Relaxed structures: Pmn21 Cu2MgSiS4(010) on P63mc ZnS(10-10) [4H polytype]

2 cells of Cu2MgSiS4(010) on 2 of ZnS(10-10), with [100] along [1-210]; the film is strained by +1.1% and +0.9% in the plane and −0.9% along its normal. The learned potential PET-MAD placed the film on the substrate, for up to three pairs of terminations. DFT then relaxed up to 6 Å on each side of the interface, with the rest of the substrate held and the rest of the film rigid, and the same atoms of each slab alone.

The interface (24 Cu, 12 Mg, 96 S, 12 Si and 48 Zn atoms), relaxed in r2SCAN+rVV10:
192
Lattice="7.5918 0 0 0 12.425 0 0 0 51.2" pbc="T T F"
S 3.791 0.62 6.702
S 7.587 0.62 6.702
Zn -0.001 2.664 7.382
Zn 3.795 2.664 7.382
S 1.896 9.954 7.833
S 5.692 9.954 7.833
Zn 1.893 12.233 7.762
Zn 5.689 12.233 7.762
S 1.896 3.836 7.928
S 5.692 3.836 7.928
Zn 1.893 6.008 8.507
Zn 5.689 6.008 8.507
Zn 3.795 9.543 8.976
Zn 7.59 9.543 8.976
S 3.792 7.029 9.085
S 7.588 7.029 9.085
S 1.897 0.694 10.079
S 5.693 0.694 10.079
Zn 1.897 2.979 10.212
Zn 5.693 2.979 10.212
S 3.795 3.869 11.222
S 7.591 3.869 11.222
Zn 3.795 12.41 11.231
Zn 7.591 12.41 11.231
Zn 0 6.196 11.294
Zn 3.796 6.196 11.294
S 0 10.081 11.256
S 3.795 10.081 11.256
S 1.898 6.989 12.336
S 5.694 6.989 12.336
Zn 1.898 9.319 12.336
Zn 5.694 9.319 12.336
S 0 0.776 13.432
S 3.796 0.776 13.432
Zn 0 3.107 13.432
Zn 3.796 3.107 13.432
S 1.898 3.886 14.528
S 5.694 3.886 14.528
Zn 1.898 6.209 14.528
Zn 5.694 6.209 14.528
S 1.898 10.098 14.528
S 5.694 10.098 14.528
Zn 1.898 12.422 14.528
Zn 5.694 12.422 14.528
S 0 6.989 15.623
S 3.796 6.989 15.623
Zn 0 9.319 15.623
Zn 3.796 9.319 15.623
S 1.898 0.776 16.719
S 5.694 0.776 16.719
Zn 1.898 3.107 16.719
Zn 5.694 3.107 16.719
S 0 3.886 17.815
S 3.796 3.886 17.815
Zn 0 6.209 17.815
Zn 3.796 6.209 17.815
S 0 10.098 17.815
S 3.796 10.098 17.815
Zn 0 12.422 17.815
Zn 3.796 12.422 17.815
S 1.898 6.989 18.911
S 5.694 6.989 18.911
Zn 1.898 9.319 18.911
Zn 5.694 9.319 18.911
S 0 0.776 20.007
S 3.796 0.776 20.007
Zn 0 3.107 20.007
Zn 3.796 3.107 20.007
S 1.902 3.863 21.079
S 5.691 3.863 21.079
Zn 1.894 6.181 21.099
Zn 5.699 6.181 21.098
S 1.908 10.088 21.119
S 5.685 10.088 21.119
Zn 1.899 12.418 21.067
Zn 5.694 12.418 21.067
Zn 0.001 9.207 22.128
S 0.001 6.924 22.216
S 3.797 6.929 22.203
Zn 3.797 9.216 22.182
S 1.907 0.814 23.293
S 5.689 0.814 23.293
Zn 1.91 3.297 23.354
Zn 5.686 3.297 23.354
Zn 0.002 12.232 23.902
Zn 3.798 12.203 23.898
Zn 0.002 6.025 24.45
Zn 3.798 6.034 24.409
S 0.003 10.035 24.351
S 3.799 10.03 24.447
S 0.002 3.758 24.453
S 3.798 3.762 24.508
Zn 1.863 9.109 25.369
Zn 5.735 9.109 25.369
S 1.916 6.872 25.482
S 5.68 6.872 25.482
S 1.735 3.79 27.52
S 5.864 3.791 27.522
Cu 1.868 6.061 27.625
Cu 5.728 6.062 27.626
S 1.759 10.012 27.622
S 5.841 10.012 27.623
Cu 1.866 12.184 28.11
Cu 5.731 12.183 28.11
S 0.002 0.915 28.316
Si 0.004 3.127 28.506
S 0.003 7.096 28.524
Mg 3.8 3.185 28.642
Si 0.004 9.201 28.635
S 3.798 6.73 28.748
S 3.799 0.645 28.768
Mg 3.8 9.155 28.784
Mg 0.003 0.023 30.631
S 0.005 3.626 30.611
S 0.005 9.949 30.628
Mg 0.003 6.08 30.733
Si 3.799 6.14 30.803
Si 3.8 12.378 30.819
S 3.801 4.002 30.951
S 3.801 10.232 30.955
Cu 1.899 3.001 31.727
Cu 5.704 3.005 31.731
Cu 1.891 9.201 31.726
Cu 5.712 9.205 31.73
S 2.068 0.717 31.814
S 5.53 0.721 31.814
S 2.071 6.926 31.816
S 5.527 6.929 31.815
S 1.742 3.817 33.889
S 5.872 3.828 33.888
S 1.742 10.029 33.889
S 5.872 10.04 33.888
Cu 1.907 6.101 33.973
Cu 5.667 6.124 33.979
Cu 1.907 12.314 33.973
Cu 5.667 12.336 33.979
S 0.003 0.901 34.772
S 0.003 7.113 34.772
Si 0.011 3.044 34.888
Si 0.011 9.257 34.888
Mg 3.809 3.058 35.025
Mg 3.809 9.27 35.025
S 3.79 0.591 35.105
S 3.79 6.803 35.105
S 7.585 3.697 36.926
S 7.585 9.91 36.926
Mg 0.011 6.165 37.011
Mg 0.011 12.377 37.011
Si 3.804 6.154 37.143
Si 3.804 12.367 37.143
S 3.797 4.011 37.262
S 3.797 10.224 37.262
S 2.074 0.72 38.145
S 5.535 0.716 38.142
Cu 1.869 3.014 38.051
Cu 5.702 3 38.059
S 2.074 6.932 38.145
S 5.535 6.929 38.142
Cu 1.869 9.226 38.051
Cu 5.702 9.212 38.059
S 1.74 3.832 40.206
S 5.859 3.829 40.205
S 1.74 10.044 40.206
S 5.859 10.042 40.205
Cu 1.931 6.117 40.31
Cu 5.674 6.114 40.309
Cu 1.931 12.329 40.31
Cu 5.674 12.327 40.309
S 0.004 0.904 41.061
S 0.004 7.117 41.061
Si 0.004 3.043 41.189
Si 0.004 9.255 41.189
S 3.802 0.573 41.433
Mg 3.8 3.048 41.36
S 3.802 6.785 41.433
Mg 3.8 9.261 41.36
S 7.59 3.714 43.233
S 7.59 9.926 43.233
Mg 0.007 0.005 43.344
Mg 0.007 6.217 43.344
Si 3.8 6.162 43.508
Si 3.8 12.374 43.508
S 3.794 3.991 43.655
S 3.794 10.204 43.655
Cu 1.932 2.758 43.841
Cu 5.653 2.758 43.84
Cu 1.932 8.971 43.841
Cu 5.653 8.97 43.84
S 2.069 0.66 44.523
S 5.532 0.658 44.521
S 2.069 6.872 44.523
S 5.532 6.87 44.521

The strained slab of Pmn21 Cu2MgSiS4(010) alone (24 Cu, 12 Mg, 48 S and 12 Si atoms), relaxed in r2SCAN+rVV10:
96
Lattice="7.5918 0 0 0 12.425 0 0 0 30.24" pbc="T T F"
S 1.74 3.763 6.611
S 5.861 3.764 6.61
S 1.74 9.976 6.61
S 5.861 9.976 6.611
Cu 1.857 5.879 7.262
Cu 5.738 5.879 7.262
Cu 1.857 12.091 7.262
Cu 5.739 12.092 7.262
S 0.003 0.879 7.486
S 0.002 7.092 7.486
Si 0.004 3.063 7.628
Si 0.005 9.275 7.628
Mg 3.801 3.105 7.784
Mg 3.801 9.317 7.784
S 3.798 0.603 7.887
S 3.798 6.815 7.887
S 0.005 3.661 9.702
S 0.005 9.873 9.702
Mg 0.003 6.14 9.776
Mg 0.003 12.352 9.775
Si 3.799 6.15 9.939
Si 3.799 12.363 9.939
S 3.801 4.009 10.056
S 3.801 10.221 10.056
Cu 1.889 2.997 10.829
Cu 5.714 3.001 10.833
Cu 1.889 9.21 10.829
Cu 5.714 9.214 10.833
S 2.063 0.715 10.924
S 5.535 0.718 10.924
S 2.063 6.927 10.924
S 5.535 6.93 10.924
S 1.742 3.815 12.993
S 5.871 3.825 12.992
S 1.742 10.027 12.993
S 5.871 10.038 12.992
Cu 1.907 6.099 13.077
Cu 5.667 6.121 13.083
Cu 1.907 12.312 13.077
Cu 5.667 12.334 13.083
S 0.003 0.899 13.876
S 0.003 7.111 13.876
Si 0.011 3.042 13.992
Si 0.011 9.255 13.992
Mg 3.809 3.055 14.129
Mg 3.809 9.268 14.129
S 3.79 0.589 14.209
S 3.79 6.801 14.209
S 7.585 3.695 16.03
S 7.585 9.908 16.03
Mg 0.011 6.162 16.115
Mg 0.011 12.375 16.115
Si 3.804 6.152 16.247
Si 3.804 12.365 16.247
S 3.797 4.009 16.366
S 3.797 10.221 16.366
S 2.074 0.718 17.249
S 5.535 0.714 17.247
Cu 1.869 3.011 17.155
Cu 5.702 2.998 17.163
S 2.074 6.93 17.249
S 5.535 6.926 17.247
Cu 1.869 9.224 17.155
Cu 5.702 9.21 17.163
S 1.74 3.83 19.31
S 5.858 3.827 19.309
S 1.74 10.042 19.31
S 5.858 10.04 19.309
Cu 1.931 6.115 19.414
Cu 5.673 6.112 19.413
Cu 1.931 12.327 19.414
Cu 5.673 12.324 19.413
S 0.004 0.902 20.165
S 0.004 7.114 20.165
Si 0.004 3.041 20.293
Si 0.004 9.253 20.293
S 3.802 0.571 20.537
Mg 3.799 3.046 20.464
S 3.802 6.783 20.537
Mg 3.799 9.258 20.464
S 7.59 3.712 22.337
S 7.59 9.924 22.337
Mg 0.007 0.002 22.448
Mg 0.007 6.215 22.448
Si 3.8 6.16 22.612
Si 3.8 12.372 22.612
S 3.793 3.989 22.759
S 3.793 10.202 22.759
Cu 1.931 2.756 22.946
Cu 5.653 2.756 22.944
Cu 1.931 8.969 22.946
Cu 5.653 8.968 22.944
S 2.069 0.658 23.627
S 5.532 0.656 23.625
S 2.069 6.87 23.627
S 5.532 6.868 23.625
